Relaxed structures from a DFT study of an O vacancy near the interface of amorphous Al2O3 on amorphous In3GaZn2O8

They can include metastable forms and reference structures, such as a clean host or a free molecule. Learned potentials proposed many of the starting structures, and made any amorphous part.

A periodic cell (Al104Ga20In60O315Zn40, charge +1, net moment 1 μB), relaxed in HSE06:
539
Lattice="11 11 0 -11 11 0 0 0 26.1985" pbc="T T T"
O -3.475 9.466 0.234
O 0.318 10.061 0.191
O 0.322 21.058 0.214
O 7.525 9.463 0.256
In -2.754 3.501 0.398
In -2.756 14.525 0.386
In 2.569 3.747 0.65
O -5.467 7.173 0.621
O 5.531 7.174 0.601
In 2.574 14.755 0.653
Zn -4.08 11.223 0.81
Zn 6.895 11.212 0.817
Zn -7.41 11.338 0.768
Zn 3.583 11.358 0.755
O -1.774 5.155 1.025
O -1.762 16.176 1.017
Ga -5.266 16.292 1.038
Ga -5.264 5.29 1.051
In 3.461 7.455 1.065
O 1.309 7.71 1.131
In -1.633 9.095 1.067
O -5.019 14.197 1.138
In 3.463 18.463 1.094
O 1.306 18.705 1.146
In -1.635 20.082 1.096
O 5.988 14.177 1.163
O 3.86 5.218 1.401
In 0.076 6.018 1.383
O 3.866 16.216 1.419
In 0.097 17.004 1.425
Zn 0.038 2.422 1.614
Zn 0.054 13.431 1.608
O -1.833 2.245 1.739
O -7.74 9.671 1.743
O 3.25 9.681 1.706
O -1.816 13.274 1.716
Zn 1.317 9.72 1.931
O -7.707 13.035 1.916
O 3.293 13.037 1.929
Zn -9.677 9.697 1.956
O 1.044 3.97 2.268
O 1.041 14.99 2.276
O -1.581 7.491 2.388
O -5.155 11.136 2.437
O -1.567 18.492 2.435
O 5.826 11.109 2.455
O -2.172 10.521 2.55
O 8.835 10.483 2.608
O -10.145 11.796 2.566
O 0.855 11.795 2.564
Zn -2.541 5.706 2.725
Zn -2.546 16.727 2.708
O -4.484 5.652 2.764
In -5.656 13.139 2.778
In 5.341 13.119 2.801
O -4.485 16.659 2.755
O -7.09 7.266 3.149
O 3.92 7.27 3.117
Zn 4.127 5.185 3.403
Zn 4.118 16.18 3.418
In 4.288 9.481 3.499
Ga -0.704 11.111 3.47
Ga 10.326 11.09 3.48
Ga -8.662 12.536 3.47
Ga 2.337 12.525 3.478
Zn -2.137 13.733 3.542
Zn -2.16 2.677 3.571
O 0.521 6.488 3.578
In -6.746 9.446 3.573
O 0.199 9.443 3.597
O 0.552 17.508 3.627
O 0.236 20.439 3.646
O -3.85 12.98 3.949
O -1.581 4.467 4.028
O 7.128 12.905 4.018
O -1.575 15.515 4.029
Ga -0.829 7.737 4.089
In -3.756 10.706 4.145
Ga -0.818 18.735 4.142
Zn 2.271 7.099 4.16
O -4.873 8.935 4.202
O 6.122 8.903 4.175
In 7.248 10.661 4.205
O -6.288 14.519 4.193
O 4.719 14.513 4.213
In 0.636 4.43 4.299
O -7.486 11.346 4.283
O 3.514 11.34 4.307
In 0.633 15.443 4.319
Zn 2.304 18.107 4.285
O -0.985 1.442 4.632
In -4.582 6.904 4.571
In 6.432 6.898 4.587
O -0.969 12.49 4.609
O 2.659 5.3 4.824
O 2.653 16.272 4.827
O 1.76 2.579 4.879
O 1.762 13.581 4.875
O -2.469 7.137 4.991
O 2.875 8.711 5.095
O -2.474 18.143 5.055
O -8.07 8.7 5.223
Zn 1.127 9.523 5.326
Zn 1.168 20.485 5.396
O -2.177 10.176 5.572
In -4.688 13.89 5.625
In 6.289 13.887 5.649
O -4.145 4.988 5.69
O 8.764 10.139 5.682
O -4.175 16.012 5.693
O -0.165 8.11 5.88
O -0.178 19.103 5.921
Zn -6.675 11.5 6.032
O -4.648 11.504 5.986
In -2.049 4.969 6.056
O 6.261 11.345 6.059
Zn 4.297 11.441 6.093
In -2.056 16.013 6.061
In 3.131 3.873 6.169
In 3.143 14.864 6.17
O 0.096 4.853 6.277
O -5.834 6.935 6.261
O 0.083 15.846 6.304
O 5.264 7.063 6.387
Zn 1.165 1.594 6.529
In 9.16 12.025 6.509
In -1.865 12.056 6.47
Zn 1.18 12.597 6.51
O 4.499 13.337 6.619
O -6.485 13.381 6.6
O -2.864 13.965 6.747
O -2.905 2.915 6.757
In -2.144 8.408 6.803
O 1.328 10.648 6.835
In 3.742 8.25 6.92
O -9.82 10.659 6.88
In -2.135 19.395 6.919
Zn 0.346 6.58 7.033
In -7.112 8.257 7.1
Zn 0.377 17.573 7.069
Zn -5.138 5.48 7.317
Zn -5.109 16.503 7.346
O -0.398 2.008 7.519
O -1.657 6.426 7.631
O -6.685 10.282 7.591
O -0.358 12.842 7.573
O 2.124 2.849 7.738
O 2.109 13.881 7.723
O -1.655 17.421 7.68
O 4.281 10.1 7.766
O 1.811 7.788 7.878
O -3.834 8.743 7.945
O 1.798 18.758 7.872
O 4.168 4.733 8.016
In -4.575 10.761 7.991
In 6.443 10.678 8.069
O 4.189 15.703 8.082
Ga 0.932 9.526 8.194
Ga 0.98 20.473 8.237
O 7.321 8.751 8.305
O -2.666 11.563 8.382
O 8.347 11.561 8.42
In -7.002 13.524 8.675
In 3.995 13.581 8.694
O -0.803 9.181 8.774
O -4.172 4.802 8.922
O -5.057 12.716 8.928
O 5.918 12.671 8.947
In -3.234 13.78 8.852
In 7.765 13.75 8.854
O -4.172 15.785 8.933
O -0.762 20.164 8.852
In 0.378 3.037 9.096
In 0.362 14.03 9.072
Zn -2.358 5.585 9.243
O -6.636 8.018 9.208
Zn -2.393 16.595 9.27
O -1.564 3.835 9.7
O -1.549 14.84 9.681
In -4.463 8.135 9.836
O 1.812 9.675 9.845
Zn 2.354 18.483 9.807
Zn 2.012 7.575 9.854
O -9.15 9.658 9.859
In -7.021 10.094 9.86
In 3.885 10.277 9.943
In 4.759 5.212 9.976
O -7.689 12.051 9.96
O 3.115 12.173 9.971
In 4.853 16.193 10.062
O -4.91 10.156 10.163
O 5.944 10.189 10.24
In -1.802 11.105 10.179
In 9.354 11.109 10.153
Ga -0.942 8.107 10.327
O -0.071 1.348 10.361
O 1.8 3.84 10.375
O -2.546 7.211 10.376
In 6.96 8.348 10.358
O -0.238 12.401 10.44
O 1.767 14.751 10.412
Ga -0.715 19.084 10.391
O -2.305 18.096 10.59
O 0.38 6.917 10.663
Zn -9.417 11.475 10.671
Zn 1.385 11.474 10.707
O -6.419 14.292 10.689
O 4.608 14.25 10.719
O 0.636 17.943 10.69
O 5.79 6.726 10.816
O 3.134 6.469 10.91
Zn -5.072 12.693 10.934
O -3.063 12.699 10.887
O 7.989 12.675 10.885
Zn 5.989 12.704 10.955
O -4.988 6.521 11.137
O 3.255 17.281 11.073
O -1.189 9.555 11.518
Ga 2.953 13.765 11.541
O -1.175 20.53 11.547
Ga -8.044 13.902 11.57
In 1.374 5.382 11.843
In -1.682 13.891 11.837
In -1.772 2.981 11.868
In 1.459 16.323 11.875
O -7.256 9.531 12.017
O 3.736 9.561 12.018
Zn -3.153 6.434 12.151
In 4.484 7.51 12.231
In -6.503 7.479 12.309
O 2.08 12.301 12.327
O -8.872 12.428 12.307
Zn -2.523 17.207 12.336
O -0.136 3.987 12.427
O -0.238 15.155 12.448
O -3.037 4.561 12.601
O 6.347 8.58 12.579
O -3.037 15.456 12.62
O -4.769 8.547 12.742
O -5.64 12.223 12.698
O 5.345 12.242 12.7
O 2.956 4.286 12.789
Zn -5.459 10.338 12.797
Zn 5.537 10.355 12.802
O 2.884 15.064 12.856
O -0.957 1.424 13.315
Ga -1.082 8.988 13.306
O -0.949 12.431 13.341
Ga -1.024 20.049 13.345
O -2.302 7.605 13.499
Ga 0.864 1.475 13.604
O -2.21 18.618 13.571
O 0.629 8.403 13.728
In -8.503 9.447 13.669
In 2.473 9.456 13.675
Ga 0.868 12.439 13.661
O 0.648 19.402 13.77
O 0.848 5.709 13.973
O 3.489 7.556 13.976
O 3.419 18.524 14.02
O 0.932 16.682 14.057
Al -0.045 4.235 14.152
Ga -5.087 13.017 14.23
Ga 5.893 13.089 14.207
O 5.684 14.923 14.236
Al -0.031 15.247 14.182
Al -3.465 4.234 14.281
O -5.312 14.865 14.256
Al -3.473 15.183 14.315
Zn 3.87 4.49 14.381
O 7.706 13.43 14.449
Zn 3.833 15.478 14.38
O -9.617 10.978 14.547
O -3.29 13.399 14.524
In -3.872 8.518 14.612
In 7.13 8.468 14.568
O 1.36 10.949 14.599
O 0.966 2.921 14.736
O 6.323 10.387 14.666
O -4.63 10.473 14.693
O -1.568 9.945 14.835
O 0.944 13.904 14.754
Al 0.724 7.106 14.944
O 9.436 9.973 14.853
O -1.557 4.505 15.025
O -1.549 15.517 15.047
Al 0.761 18.107 14.986
In -1.845 12.082 15.242
In 9.15 12.115 15.215
O -3.716 5.71 15.359
O -3.709 16.703 15.352
O -7.927 9.388 15.731
O 3.069 9.369 15.726
Al 3.655 7.629 15.847
O 4.064 5.778 15.912
O -0.803 7.265 15.865
Al -7.353 7.636 15.871
O 5.636 7.679 15.929
O 5.249 12.569 15.911
O 4.049 16.768 15.914
O -0.78 18.264 15.899
Al -2.03 5.971 15.959
O -5.379 7.68 15.955
O -5.748 12.567 15.95
Al -2.023 16.981 15.982
O 1.932 6.876 16.171
O 3.025 3.542 16.279
Al -1.238 8.972 16.32
Al -9.164 10.542 16.264
Al 1.839 10.519 16.299
Al -4.839 11.065 16.316
Al 6.142 11.052 16.27
O 3.015 14.532 16.294
O 1.934 17.898 16.25
Al -1.229 19.975 16.324
Al -5.231 5.852 16.395
Al 5.78 5.855 16.399
Al 1.232 2.663 16.502
Al 1.234 13.657 16.526
O -2.926 8.479 16.629
O 8.079 8.474 16.604
O -0.607 2.089 16.671
Al 2.384 5.202 16.7
O -0.604 13.077 16.698
Al 2.383 16.202 16.71
O -3.158 11.4 16.814
O 7.814 11.421 16.769
O 0.289 9.722 16.946
O 2.06 12.15 16.887
O -8.943 12.161 16.878
O 0.299 20.739 16.931
O 0.655 4.332 17.038
Al -6.452 13.875 16.961
Al 4.545 13.866 16.958
O 0.65 15.332 17.046
O -5.253 15.187 17.224
O 5.743 15.177 17.216
Al -1.221 3.59 17.403
O -5.501 9.849 17.404
O 5.496 9.848 17.386
Al -1.216 14.59 17.409
O -2.109 5.168 17.534
Al -4.471 8.275 17.5
Al 6.542 8.284 17.484
O -2.111 16.168 17.55
O -2.952 13.896 17.843
O 8.045 13.896 17.83
O -7.145 7.764 17.875
O 3.848 7.757 17.858
O -4.383 6.409 17.967
O -4.378 17.423 17.959
Al -3.736 4.467 18.116
Al -3.733 15.462 18.125
O -8.409 10.282 18.214
O 2.588 10.263 18.208
Al -6.919 9.419 18.347
Al 4.086 9.41 18.338
Al 7.905 12.238 18.334
Al -3.086 12.242 18.361
O 2.538 5.324 18.451
O 4.208 13.037 18.452
O -6.799 13.058 18.461
O 2.544 16.317 18.462
Al 0.827 9.634 18.684
Al 2.54 12.147 18.717
Al -8.459 12.156 18.712
Al 0.835 20.642 18.67
O 1.422 2.593 18.806
O 1.427 13.593 18.801
Al 2.703 6.98 18.956
Al 2.698 17.981 18.952
Al 1.096 4.392 19.084
Al 1.097 15.393 19.09
O -0.803 3.511 19.188
O 1.319 8.015 19.165
O 6.806 8.564 19.239
O -4.541 11.633 19.169
O 6.463 11.626 19.164
O -0.797 14.515 19.195
O 1.322 19.026 19.167
O -4.201 8.554 19.254
O -0.855 9.114 19.28
O 9.325 11.9 19.345
O -0.855 20.116 19.258
O -1.671 11.904 19.372
Al -0.118 1.869 19.539
O 0.026 5.773 19.45
Al -0.114 12.87 19.539
O 0.031 16.78 19.451
O -10.221 11.225 19.561
O 0.788 11.227 19.559
Al -3.806 6.824 19.698
Al -3.802 17.834 19.692
O -3.517 4.77 19.871
Al -0.352 7.457 19.91
O -3.516 15.776 19.874
Al -0.347 18.466 19.907
Al -1.581 5.062 19.956
O -2.092 6.831 20.028
Al -5.936 12.579 19.972
Al 5.068 12.57 19.968
Al -1.577 16.071 19.953
O -2.089 17.839 20.025
O -6.491 9.397 20.14
O 4.513 9.392 20.13
Al -4.646 10.021 20.288
Al 6.362 10.023 20.284
Al -1.538 10.374 20.264
Al 9.47 10.376 20.252
O -7.661 11.916 20.399
O 3.344 11.907 20.397
O 3.418 6.804 20.552
O 3.414 17.806 20.552
O 1.82 4.338 20.904
O -5.088 6.422 20.882
O 5.915 6.426 20.872
O 1.82 15.337 20.905
O -5.107 13.874 20.971
O 5.889 13.871 20.969
O -3.05 10.236 21.062
O 7.958 10.237 21.055
O 0.427 1.921 21.276
Al -6.199 7.801 21.295
Al 4.807 7.801 21.292
O 0.433 12.923 21.274
Al -4.886 15.673 21.326
Al 6.11 15.67 21.33
O -5.45 11.406 21.386
O 5.555 11.402 21.384
O 2.058 9.849 21.548
Al -7.225 10.522 21.477
Al 3.775 10.51 21.476
Al -10.066 11.208 21.464
Al 0.932 11.21 21.468
O -1.189 4.656 21.634
Al 2.921 5.524 21.649
O 0.127 7.451 21.623
O -8.936 9.851 21.556
O -1.188 15.666 21.633
Al 2.92 16.526 21.648
O 0.129 18.458 21.622
O -0.611 10.426 21.737
O 10.392 10.422 21.732
O -4.866 8.83 21.962
O 6.142 8.831 21.953
Al 1.35 3.12 22.087
Al 1.35 14.124 22.091
O 4.335 4.6 22.22
O 4.335 15.601 22.223
Al -4.518 12.716 22.303
Al 6.482 12.719 22.3
Al 1.671 8.176 22.387
Al 1.674 19.176 22.392
Al 0.082 5.776 22.522
Al 0.081 16.782 22.522
O -7.406 8.278 22.587
O 3.598 8.296 22.574
Al -3.477 9.605 22.649
Al 7.532 9.605 22.642
O -2.859 13.314 22.693
O 8.14 13.311 22.694
O -3.849 4.867 22.841
O 1.858 6.327 22.803
O -3.845 15.875 22.834
O 1.854 17.324 22.804
Al -2.205 4.115 22.983
O -8.269 13.429 23.012
O 2.734 13.437 23.013
Al -2.204 15.12 22.979
O 0.609 4.064 23.332
O -7.046 10.936 23.289
O 3.955 10.939 23.286
O 0.606 15.066 23.333
Al -0.592 10.005 23.427
O -10.016 11.426 23.434
O 0.988 11.432 23.428
Al -0.582 21.009 23.426
O -2.065 8.912 23.465
Al -6.886 14.411 23.517
Al 4.117 14.415 23.523
O -2.057 19.917 23.461
O -3.998 11.102 23.564
O 7.01 11.103 23.564
O -5.443 13.399 23.69
O 5.556 13.394 23.693
O -1.22 5.903 23.757
O -1.215 16.91 23.763
O 0.703 8.819 23.854
Al -8.383 11.869 23.878
Al 2.62 11.875 23.871
O 0.705 19.814 23.864
O -6.037 6.442 24.112
O 4.971 6.46 24.082
Al -4.493 5.761 24.248
Al -6.906 7.908 24.216
Al 4.102 7.923 24.201
Al -4.487 16.776 24.236
Al -5.618 10.809 24.339
Al 5.386 10.82 24.334
Al -2.492 12.511 24.254
Al 8.501 12.495 24.252
Al -1.802 7.39 24.407
Al -1.794 18.399 24.412
O -1.686 3.37 24.604
O -1.202 11.329 24.553
O 9.799 11.323 24.56
O -1.685 14.374 24.601
O -3.491 7.116 24.841
O -5.663 9.105 24.809
O 5.342 9.117 24.805
O -3.488 18.132 24.831
Al 0.048 3.825 24.961
Al 0.05 14.838 24.963
O 2.772 8.051 25.332
Al 0.499 11.601 25.342
O -7.017 14.386 25.3
O 3.986 14.385 25.308
Al 0.499 0.591 25.357
O 2.771 19.048 25.353
O 2.315 11.622 25.543
O -4.44 4.611 25.597
Al 0.972 8.411 25.612
O -8.683 11.612 25.552
Al -5.342 13.577 25.592
Al 5.665 13.585 25.601
O -4.427 15.634 25.586
Al 0.968 19.408 25.627
O -3.565 12.794 25.65
O 7.434 12.786 25.653
O -0.785 7.772 25.79
Al -4.505 8.211 25.812
Al 6.499 8.219 25.807
O -5.836 11.758 25.827
O 5.167 11.761 25.83
O -0.793 18.785 25.802
O 0.412 2.309 25.858
O 0.416 13.315 25.85
O 0.995 4.918 25.971
O 1.003 15.922 25.979
